Relaxed point defects in BiAlO3 (R3c)

Each is one defect in a periodic cell, named by the atoms that it adds and removes. Nearby atoms may have rearranged, and its site needn't be the most stable one. Unless it was free, the lattice is the bulk crystal's, which may come from another functional.

One O vacancy (Al16Bi16O47), relaxed in r2SCAN:
79
Lattice="5.3726 9.3057 0 0 -18.6114 0 0 6.2038 -8.905" pbc="T T T"
Bi 0.038 -3.121 -8.889
Al 0.008 -6.208 -8.161
Al 0.007 3.078 -8.174
Al 2.679 7.714 -8.186
Al 2.69 -1.575 -8.15
O 4.057 11.379 -7.29
O 1.473 -6.932 -7.249
O 5.133 -4.639 -7.168
O 1.305 -2.355 -7.182
O 4.182 -2.147 -7.181
O 2.509 0.063 -7.23
O 4.081 2.143 -7.208
O 1.485 2.465 -7.222
O 5.237 4.694 -7.188
O 1.38 6.729 -7.242
O 4.128 7.068 -7.216
O 2.465 9.286 -7.242
Bi 0.096 -0.122 -6.732
Bi 5.35 -0.004 -6.735
Bi 2.691 4.681 -6.704
Bi 2.793 -4.962 -6.53
Al 2.692 -7.923 -6.059
Al 0.037 -3.13 -5.916
Al 5.356 -3.092 -5.914
Al 2.681 1.572 -5.941
O 0.241 -10.776 -5.005
O 1.234 -8.348 -4.996
O 0.131 -1.504 -4.961
O 3.982 0.571 -5.002
O 1.215 0.881 -5.01
O 2.882 3.145 -4.971
O 1.298 5.241 -5
O 3.897 5.55 -4.988
O 3.975 9.94 -4.993
O 1.3 -4.058 -4.901
O 3.907 -3.645 -4.865
Bi 5.31 -6.226 -4.51
Bi 2.725 -1.497 -4.481
Bi 5.355 3.124 -4.49
Bi 2.704 7.744 -4.469
Al 0.027 -9.289 -3.72
Al 2.668 4.64 -3.719
Al 5.364 9.317 -3.718
Al 2.67 -4.493 -3.618
O 2.495 -12.352 -2.773
O 1.484 -9.942 -2.758
O 1.44 -5.643 -2.819
O 4.108 -5.328 -2.803
O 4.093 -0.964 -2.787
O 1.485 -0.596 -2.756
O 5.182 1.62 -2.783
O 1.37 3.712 -2.756
O 4.182 4.04 -2.763
O 5.191 10.922 -2.786
O 2.464 -2.993 -2.667
O 4.076 8.364 -2.737
Bi 2.671 -7.737 -2.252
Bi 2.659 1.54 -2.269
Bi 5.348 6.239 -2.256
Bi 0.02 -12.394 -2.248
Al 2.675 -10.841 -1.461
Al 5.365 -6.216 -1.503
Al 2.68 -1.533 -1.46
Al 5.37 3.104 -1.5
O 0.139 -13.918 -0.555
O 1.197 -11.526 -0.553
O 1.293 -7.144 -0.558
O 0.224 -4.583 -0.576
O 2.899 0.071 -0.561
O 1.282 2.114 -0.557
O 2.827 -9.248 -0.507
O 3.89 -6.855 -0.542
O 3.983 -2.487 -0.512
O 1.173 -2.13 -0.502
O 3.884 2.496 -0.541
O 3.966 6.771 -0.547
Bi 2.696 4.611 -0.107
Bi 5.329 -9.335 -0.003
Bi 2.711 -4.649 -0.028
